Relaxed structures: Fm-3m CaF2(111) on P-3m1 Pr2O3(0001)

7 cells of CaF2(111) on 7 of Pr2O3(0001), with [3-2-1] along [5-4-10]; the film is strained by +1.2% and +1.2% in the plane and −1.1% along its normal. The learned potential PET-MAD placed the film on the substrate, for up to three pairs of terminations. DFT then relaxed up to 6 Å on each side of the interface, with the rest of the substrate held and the rest of the film rigid, and the same atoms of each slab alone.

The interface (42 Ca, 84 F, 63 O and 42 Pr atoms), relaxed in r2SCAN+rVV10:
231
Lattice="-1.9409 10.0852 0 -7.7636 -6.7234 0 0 0 50.4" pbc="T T F"
O -7.764 -4.485 7.383
O -5.823 -1.123 7.383
O -1.942 -1.123 7.383
O -7.764 2.239 7.383
O -3.883 2.239 7.383
O -5.823 5.6 7.383
O -1.942 5.6 7.383
Pr -7.766 -2.245 8.039
Pr -3.884 -2.245 8.039
Pr -5.825 1.116 8.039
Pr -1.943 1.116 8.039
Pr -7.766 4.478 8.039
Pr -3.884 4.478 8.039
Pr -1.943 7.84 8.039
O -7.761 -6.717 9.592
O -5.82 -3.355 9.592
O -7.761 0.006 9.592
O -3.879 0.006 9.592
O -5.82 3.368 9.592
O -1.938 3.368 9.592
O -3.879 6.73 9.592
Pr -7.766 -4.484 11.107
Pr -5.825 -1.122 11.107
Pr -1.943 -1.122 11.107
Pr -7.766 2.24 11.107
Pr -3.884 2.24 11.107
Pr -5.825 5.601 11.107
Pr -1.943 5.601 11.107
O -7.762 -2.24 11.79
O -3.88 -2.24 11.79
O -5.821 1.121 11.79
O -1.939 1.121 11.79
O -7.762 4.483 11.79
O -3.88 4.483 11.79
O -1.939 7.845 11.79
O -7.764 -4.482 13.581
O -5.823 -1.121 13.581
O -1.941 -1.121 13.581
O -7.764 2.241 13.581
O -3.882 2.241 13.581
O -5.823 5.603 13.581
O -1.941 5.603 13.581
Pr -7.764 -2.241 14.23
Pr -3.882 -2.241 14.23
Pr -5.823 1.121 14.23
Pr -1.941 1.121 14.23
Pr -7.764 4.482 14.23
Pr -3.882 4.482 14.23
Pr -1.941 7.844 14.23
O -5.823 -3.362 15.717
O -7.764 0 15.717
O -3.882 0 15.717
O 0 0 15.717
O -5.823 3.362 15.717
O -1.941 3.362 15.717
O -3.882 6.724 15.717
Pr -7.764 -4.482 17.205
Pr -5.823 -1.121 17.205
Pr -1.941 -1.121 17.205
Pr -7.764 2.241 17.205
Pr -3.882 2.241 17.205
Pr -5.823 5.603 17.205
Pr -1.941 5.603 17.205
O -7.764 -2.241 17.854
O -3.882 -2.241 17.854
O -5.823 1.121 17.854
O -1.941 1.121 17.854
O -7.764 4.482 17.854
O -3.882 4.482 17.854
O -1.941 7.844 17.854
O -1.917 -1.099 19.586
O -7.783 2.308 19.605
O -1.97 5.547 19.591
O -5.74 5.603 19.562
O -5.812 -1.11 19.726
O -3.946 2.139 19.668
O -7.774 -4.418 19.792
Pr -3.829 -2.236 20.24
Pr -1.934 7.837 20.221
Pr -7.781 -2.133 20.349
Pr -1.96 1.092 20.286
Pr -3.877 4.388 20.284
Pr -7.688 4.549 20.276
Pr -5.976 1.138 20.408
O -8.078 0.11 21.527
O -5.912 3.514 21.673
O -7.742 -6.633 21.946
O -5.152 -3.393 21.859
O -3.526 -0.379 21.989
O -2.335 3.062 21.969
O -3.577 6.552 22.021
O -7.611 -2.315 22.903
O -5.929 0.767 23.056
Pr -7.995 -4.572 23.267
Pr -5.439 -1.554 23.334
Pr -3.934 1.876 23.344
Pr -5.586 5.453 23.335
Pr -1.548 5.928 23.292
Pr -1.718 -1.238 23.425
Pr -7.479 2.585 23.457
O -7.85 4.93 24.089
O -9.298 1.329 24.196
O -3.436 -2.539 24.343
O -2.025 0.912 24.289
O -5.298 3.384 24.449
F -3.227 5.337 25.045
F -5.771 -2.546 25.543
F -0.67 2.81 25.592
F -8.123 -0.654 25.689
F -4.603 0.838 25.778
F -7.66 3.063 25.955
F -3.47 8.745 26.001
Ca -6.373 -4.692 26.37
Ca -2.346 0.706 26.531
Ca -9.086 1.469 26.515
Ca -4.791 7.027 26.507
Ca -5.478 2.916 26.582
Ca -1.703 4.508 26.7
Ca -6.027 -0.784 26.826
F -6.073 5.192 27.076
F -3.189 2.826 27.22
F -0.162 0.524 27.288
F -3.833 -1.168 27.391
F -2.654 6.497 27.396
F -6.845 1.183 27.454
F -7.375 -2.477 27.561
F -6.396 -4.637 28.843
F -2.397 0.69 28.887
F -9.063 1.642 28.89
F -5.418 3.078 28.904
F -4.854 6.899 28.914
F -1.839 4.479 28.993
F -5.947 -0.769 29.087
Ca -0.121 0.368 29.617
Ca -3.725 -1.098 29.712
Ca -6.831 1.318 29.736
Ca -3.203 2.742 29.695
Ca -6.218 5.155 29.672
Ca -2.653 6.594 29.713
Ca -7.328 -2.577 29.757
F -0.951 2.397 30.447
F -5.107 -2.884 30.481
F -8.209 -0.45 30.464
F -4.573 1.018 30.469
F -7.629 3.391 30.456
F -4.037 4.821 30.47
F -3.469 8.688 30.453
F -7.349 -2.538 32.033
F -3.744 -1.097 32.033
F -0.14 0.343 32.033
F -6.794 1.304 32.033
F -3.19 2.745 32.033
F -6.24 5.146 32.033
F -2.635 6.587 32.033
Ca -5.131 -2.858 32.796
Ca -8.181 -0.457 32.796
Ca -4.576 0.984 32.796
Ca -0.972 2.424 32.796
Ca -7.626 3.385 32.796
Ca -4.022 4.825 32.796
Ca -3.467 8.668 32.796
F -6.518 -4.62 33.559
F -5.963 -0.778 33.559
F -2.359 0.662 33.559
F -9.013 1.623 33.559
F -5.409 3.064 33.559
F -1.804 4.504 33.559
F -4.854 6.905 33.559
F -5.131 -2.858 35.132
F -8.181 -0.457 35.132
F -4.576 0.984 35.132
F -0.972 2.424 35.132
F -7.626 3.385 35.132
F -4.022 4.826 35.132
F -3.467 8.668 35.132
Ca -6.517 -4.619 35.895
Ca -5.963 -0.777 35.895
Ca -2.358 0.663 35.895
Ca -9.013 1.624 35.895
Ca -5.408 3.065 35.895
Ca -1.804 4.505 35.895
Ca -4.854 6.907 35.895
F -7.35 -2.539 36.658
F -3.745 -1.099 36.658
F -0.141 0.342 36.658
F -6.795 1.303 36.658
F -3.191 2.743 36.658
F -6.241 5.145 36.658
F -2.636 6.585 36.658
F -6.517 -4.622 38.232
F -5.963 -0.78 38.232
F -2.358 0.661 38.232
F -9.013 1.621 38.232
F -5.408 3.062 38.232
F -1.804 4.503 38.232
F -4.853 6.904 38.232
Ca -7.353 -2.54 38.999
Ca -3.749 -1.1 38.999
Ca -0.144 0.341 38.999
Ca -6.799 1.302 38.999
Ca -3.194 2.743 38.999
Ca -6.244 5.144 38.999
Ca -2.639 6.584 38.999
F -5.132 -2.862 39.763
F -8.182 -0.461 39.763
F -4.577 0.98 39.763
F -0.973 2.421 39.763
F -7.627 3.381 39.763
F -4.023 4.822 39.763
F -3.468 8.664 39.763
F -7.344 -2.541 41.311
F -3.739 -1.1 41.311
F -0.135 0.341 41.311
F -6.789 1.301 41.311
F -3.184 2.742 41.311
F -6.234 5.143 41.311
F -2.63 6.584 41.311
Ca -5.129 -2.864 42.081
Ca -8.179 -0.462 42.081
Ca -4.574 0.978 42.081
Ca -0.97 2.419 42.081
Ca -7.624 3.38 42.081
Ca -4.02 4.82 42.081
Ca -3.465 8.662 42.081
F -6.513 -4.622 42.871
F -5.959 -0.78 42.871
F -2.354 0.66 42.871
F -9.009 1.621 42.871
F -5.404 3.062 42.871
F -1.8 4.502 42.871
F -4.85 6.904 42.871

The strained slab of Fm-3m CaF2(111) alone (42 Ca and 84 F atoms), relaxed in r2SCAN+rVV10:
126
Lattice="-1.9409 10.0852 0 -7.7636 -6.7234 0 0 0 30.24" pbc="T T F"
F -5.134 -2.883 6.618
F -8.185 -0.481 6.617
F -4.58 0.96 6.619
F -0.975 2.401 6.619
F -7.629 3.36 6.619
F -4.025 4.801 6.617
F -3.47 8.643 6.619
Ca -6.521 -4.644 7.39
Ca -5.967 -0.801 7.391
Ca -2.362 0.639 7.39
Ca -9.016 1.6 7.39
Ca -5.411 3.041 7.39
Ca -1.807 4.482 7.39
Ca -4.858 6.882 7.39
F -7.353 -2.563 8.16
F -3.749 -1.122 8.16
F -0.144 0.318 8.16
F -6.797 1.279 8.161
F -3.193 2.72 8.16
F -6.244 5.121 8.161
F -2.639 6.562 8.16
F -6.521 -4.644 9.705
F -5.967 -0.802 9.706
F -2.362 0.639 9.705
F -9.017 1.599 9.705
F -5.412 3.04 9.705
F -1.807 4.481 9.705
F -4.858 6.882 9.705
Ca -7.354 -2.563 10.474
Ca -3.749 -1.122 10.474
Ca -0.145 0.319 10.474
Ca -6.799 1.279 10.475
Ca -3.195 2.72 10.474
Ca -6.245 5.121 10.474
Ca -2.64 6.562 10.474
F -5.136 -2.883 11.237
F -8.186 -0.482 11.237
F -4.581 0.959 11.237
F -0.977 2.399 11.237
F -7.631 3.36 11.237
F -4.027 4.801 11.237
F -3.472 8.643 11.237
F -7.355 -2.563 12.807
F -3.75 -1.122 12.807
F -0.146 0.318 12.807
F -6.8 1.279 12.807
F -3.196 2.72 12.807
F -6.245 5.121 12.807
F -2.641 6.562 12.807
Ca -5.137 -2.883 13.57
Ca -8.187 -0.482 13.57
Ca -4.582 0.959 13.57
Ca -0.978 2.399 13.57
Ca -7.632 3.36 13.57
Ca -4.028 4.801 13.57
Ca -3.473 8.643 13.57
F -6.524 -4.645 14.332
F -5.969 -0.803 14.332
F -2.365 0.637 14.332
F -9.019 1.598 14.332
F -5.415 3.039 14.332
F -1.81 4.479 14.332
F -4.86 6.881 14.332
F -5.136 -2.883 15.906
F -8.186 -0.482 15.906
F -4.582 0.959 15.906
F -0.977 2.4 15.906
F -7.632 3.36 15.906
F -4.027 4.801 15.906
F -3.473 8.643 15.906
Ca -6.523 -4.644 16.669
Ca -5.968 -0.802 16.669
Ca -2.364 0.638 16.669
Ca -9.018 1.599 16.669
Ca -5.414 3.04 16.669
Ca -1.809 4.481 16.669
Ca -4.859 6.882 16.669
F -7.356 -2.564 17.432
F -3.751 -1.123 17.432
F -0.146 0.317 17.432
F -6.801 1.278 17.432
F -3.196 2.719 17.432
F -6.246 5.12 17.432
F -2.642 6.56 17.432
F -6.523 -4.647 19.006
F -5.968 -0.805 19.006
F -2.364 0.636 19.006
F -9.018 1.596 19.006
F -5.414 3.037 19.006
F -1.809 4.478 19.006
F -4.859 6.879 19.006
Ca -7.359 -2.565 19.773
Ca -3.754 -1.124 19.773
Ca -0.15 0.316 19.773
Ca -6.804 1.277 19.773
Ca -3.2 2.718 19.773
Ca -6.25 5.119 19.773
Ca -2.645 6.56 19.773
F -5.137 -2.887 20.536
F -8.187 -0.486 20.536
F -4.583 0.955 20.536
F -0.978 2.396 20.536
F -7.633 3.356 20.536
F -4.028 4.797 20.536
F -3.474 8.639 20.536
F -7.349 -2.566 22.085
F -3.745 -1.125 22.085
F -0.14 0.316 22.085
F -6.795 1.276 22.085
F -3.19 2.717 22.085
F -6.24 5.118 22.085
F -2.636 6.559 22.085
Ca -5.135 -2.889 22.855
Ca -8.185 -0.487 22.855
Ca -4.58 0.953 22.855
Ca -0.976 2.394 22.855
Ca -7.63 3.355 22.855
Ca -4.026 4.795 22.855
Ca -3.471 8.637 22.855
F -6.519 -4.647 23.645
F -5.965 -0.805 23.645
F -2.36 0.635 23.645
F -9.014 1.596 23.645
F -5.41 3.037 23.645
F -1.806 4.477 23.645
F -4.856 6.879 23.645
